Relaxed structures from a DFT study of the aqueous equilibrium [Au(SO3)(H2O)]⁻ + SO3²⁻ ⇌ [Au(SO3)2]³⁻ + H2O; ligand, in any protonation state: sulfite

They can include metastable forms and fragments. Learned potentials proposed many of the starting structures.

A dissolved species (1 Au, 6 O and 2 S atoms, charge -3, singlet), relaxed in B3LYP-D4 in a continuum of water:
9
pbc="F F F"
Au -0.006 -0.003 0.006
O -0.626 2.927 -1.043
S -0.914 2.147 0.205
O -2.398 2.053 0.403
O -0.3 2.845 1.381
O 1.464 -2.32 -1.587
S 0.912 -2.148 -0.203
O -0.148 -3.179 0.041
O 2.015 -2.323 0.797

A dissolved species (1 Au, 6 O and 2 S atoms, charge -3, singlet), relaxed in B3LYP-D4 in a continuum of water:
9
pbc="F F F"
Au 0.008 -0.005 0.001
O -2.312 -1.725 1.321
S -0.98 -1.195 1.761
O -0.098 -2.338 2.163
O -1.171 -0.28 2.934
O -0.038 1.415 -2.837
S 0.982 1.193 -1.761
O 2.136 0.417 -2.323
O 1.472 2.518 -1.26

A dissolved species (1 Au, 6 O and 2 S atoms, charge -3, singlet), relaxed in B3LYP-D4 in a continuum of water:
9
pbc="F F F"
Au -0.002 -0.002 0
O 0.542 -2.241 -2.185
S 1.335 -1.138 -1.551
O 2.53 -1.721 -0.857
O 1.795 -0.185 -2.613
O -0.486 1.595 2.699
S -1.336 1.138 1.552
O -2.411 0.225 2.062
O -1.967 2.329 0.895

A dissolved species (1 Au, 6 O and 2 S atoms, charge -3, singlet), relaxed in B3LYP-D4 in a continuum of water:
9
pbc="F F F"
Au 0.003 -0.009 0.015
O -1.134 -2.11 -2.069
S 0.06 -2.031 -1.165
O 1.311 -2.093 -1.99
O 0.037 -3.186 -0.21
O -0.963 2.982 0.448
S -0.059 2.028 1.17
O 1.322 2.61 1.24
O -0.576 1.81 2.561

A dissolved species (1 Au, 6 O and 2 S atoms, charge -3, singlet), relaxed in B3LYP-D4 in a continuum of water:
9
pbc="F F F"
Au -0.007 0.001 -0.007
O 0.42 -2.133 -2.324
S 1.288 -1.172 -1.567
O 2.361 -1.933 -0.848
O 1.919 -0.209 -2.527
O -1.317 0.413 2.857
S -1.29 1.172 1.565
O -2.691 1.337 1.056
O -0.684 2.524 1.795

A dissolved species with 12 outer waters (1 Au, 24 H, 18 O and 2 S atoms, charge -3, singlet), relaxed in B3LYP-D4 in a continuum of water:
45
pbc="F F F"
Au -0.975 0.095 -1.001
O -2.929 -1.549 0.977
S -1.667 -0.76 1.054
O -0.552 -1.659 1.549
O -1.833 0.368 2.032
O -0.946 0.76 -4.155
S -0.086 0.983 -2.959
O 1.257 0.338 -3.184
O 0.115 2.461 -2.755
O 2.83 0.583 -0.833
H 2.509 1.494 -0.639
H 2.328 0.347 -1.642
O -0.416 -2.589 4.167
H -1.08 -3.314 4.182
H -0.43 -2.277 3.233
O -4.038 -2.234 3.448
H -3.539 -1.599 4.01
H -3.71 -2.025 2.543
O 1.625 3.72 -4.734
H 1.046 3.388 -4.01
H 2.396 3.114 -4.67
O 0.484 1.994 1.995
H 1.104 1.228 1.968
H -0.394 1.557 2.01
O -0.009 2.137 -6.453
H -0.37 1.611 -5.707
H 0.598 2.763 -6.002
O -2.195 -0.464 4.685
H -1.525 -1.185 4.683
H -2.077 -0.062 3.795
O 3.422 1.608 -4.306
H 2.651 1.143 -3.899
H 4.037 1.751 -3.571
O 1.534 3.028 -0.389
H 0.957 2.882 -1.17
H 1.024 2.714 0.393
O -2.527 -4.443 4.046
H -2.822 -4.8 4.897
H -3.155 -3.701 3.846
O 0.787 -3.061 -0.478
H 0.938 -2.365 -1.135
H 0.299 -2.602 0.241
O 1.967 -0.358 1.646
H 1.133 -0.87 1.574
H 2.235 -0.153 0.72
